Relaxed structures from a DFT study of gaseous NClBr2; name: dibromochloroamine

They can include metastable forms and fragments. An ion may have rearranged or come apart. Learned potentials proposed many of the starting structures.

The neutral form of NClBr2 (2 Br, 1 Cl and 1 N atoms, singlet), relaxed in ωB97X-D3(BJ):
4
pbc="F F F"
N -0.381 -0.059 -0.288
Cl 0.909 -0.954 -1.015
Br 0.149 1.751 -0.149
Br -0.677 -0.737 1.452

The cation of NClBr2 (2 Br, 1 Cl and 1 N atoms, charge +1, doublet), relaxed in ωB97X-D3(BJ):
4
pbc="F F F"
N 0.019 -0.022 -0.024
Cl 0.859 -0.976 -1.059
Br -0.007 1.766 -0.276
Br -0.871 -0.768 1.359

The anion of NClBr2 (2 Br, 1 Cl and 1 N atoms, charge -1, doublet), relaxed in ωB97X-D3(BJ):
4
pbc="F F F"
N 0.515 -0.241 0.347
Cl 0.691 -1.122 -1.119
Br -0.163 2.216 -0.451
Br -1.043 -0.852 1.223
